Relaxed structures: Fm-3m Rb2S(110) on P-43m Cu3TaS4(110)

1 cell of Rb2S(110) on 1 of Cu3TaS4(110), with [1-10] along [001]; the film is strained by −0.2% and −0.2% in the plane and +0.2% along its normal. The learned potential PET-MAD placed the film on the substrate, for up to three pairs of terminations. DFT then relaxed up to 6 Å on each side of the interface, with the rest of the substrate held and the rest of the film rigid, and the same atoms of each slab alone.

The interface (15 Cu, 14 Rb, 27 S and 5 Ta atoms), relaxed in r2SCAN+rVV10:
61
Lattice="5.4481 0 0 0 7.7047 0 0 0 50.4" pbc="T T F"
S 4.171 4.212 6.629
Cu 2.97 6 7.08
Ta 2.741 3.852 8.445
S 1.366 2.035 8.489
Cu 0.016 3.923 8.543
S 1.402 5.798 8.63
Cu 2.653 1.918 10.405
S 4.036 3.804 10.361
Cu 2.778 5.724 10.481
S 4.054 7.703 10.48
Cu 0 0 12.359
Ta 2.724 0 12.359
S 1.391 1.885 12.359
S 1.391 5.819 12.359
S 4.057 0 14.245
Cu 2.724 1.926 14.286
S 4.057 3.852 14.326
Cu 2.724 5.779 14.286
S 1.391 1.967 16.212
Cu 0 3.852 16.212
Ta 2.724 3.852 16.212
S 1.391 5.738 16.212
Cu 2.724 1.926 18.138
S 4.057 3.852 18.097
Cu 2.724 5.779 18.138
S 4.057 0 18.179
Cu 0 0 20.064
Ta 2.724 0 20.064
S 1.391 1.885 20.064
S 1.391 5.819 20.064
S 4.058 0.024 21.947
Cu 2.742 1.973 21.936
S 4.048 3.904 22.041
Cu 2.719 5.808 22.043
S 1.338 2.005 23.766
Ta 2.731 3.808 23.943
Cu 0.02 3.905 23.88
S 1.504 5.777 24.052
S 4.084 3.755 25.783
Cu 3.075 5.816 25.76
Rb 0.695 1.272 26.89
S 3.387 7.126 27.469
Rb 0.635 5.287 27.677
Rb 3.417 1.272 30.048
S 0.695 3.129 30.068
Rb 3.405 5.017 30.124
Rb 0.688 1.199 32.788
Rb 0.688 5.052 32.788
S 3.412 6.978 32.788
Rb 3.412 1.199 35.522
S 0.688 3.126 35.522
Rb 3.412 5.052 35.522
Rb 0.688 1.199 38.256
Rb 0.688 5.052 38.256
S 3.412 6.978 38.256
Rb 3.41 1.219 40.944
Rb 3.407 5.033 40.94
S 0.681 3.127 41.09
S 3.404 6.98 43.541
Rb 0.682 1.104 43.776
Rb 0.686 5.156 43.768

The strained slab of Fm-3m Rb2S(110) alone (14 Rb and 7 S atoms), relaxed in r2SCAN+rVV10:
21
Lattice="5.4481 0 0 0 7.7047 0 0 0 30.24" pbc="T T F"
Rb 0.688 1.113 6.871
Rb 0.681 5.165 6.874
S 3.405 6.991 7.101
S 0.689 3.143 9.554
Rb 3.415 1.236 9.694
Rb 3.417 5.046 9.699
Rb 0.691 1.219 12.382
Rb 0.691 5.071 12.382
S 3.415 6.997 12.382
Rb 3.415 1.219 15.115
S 0.691 3.145 15.115
Rb 3.415 5.071 15.115
Rb 0.691 1.219 17.849
Rb 0.691 5.071 17.849
S 3.415 6.997 17.849
Rb 3.413 1.238 20.538
Rb 3.41 5.052 20.534
S 0.684 3.146 20.683
S 3.406 7 23.134
Rb 0.685 1.123 23.369
Rb 0.689 5.175 23.361
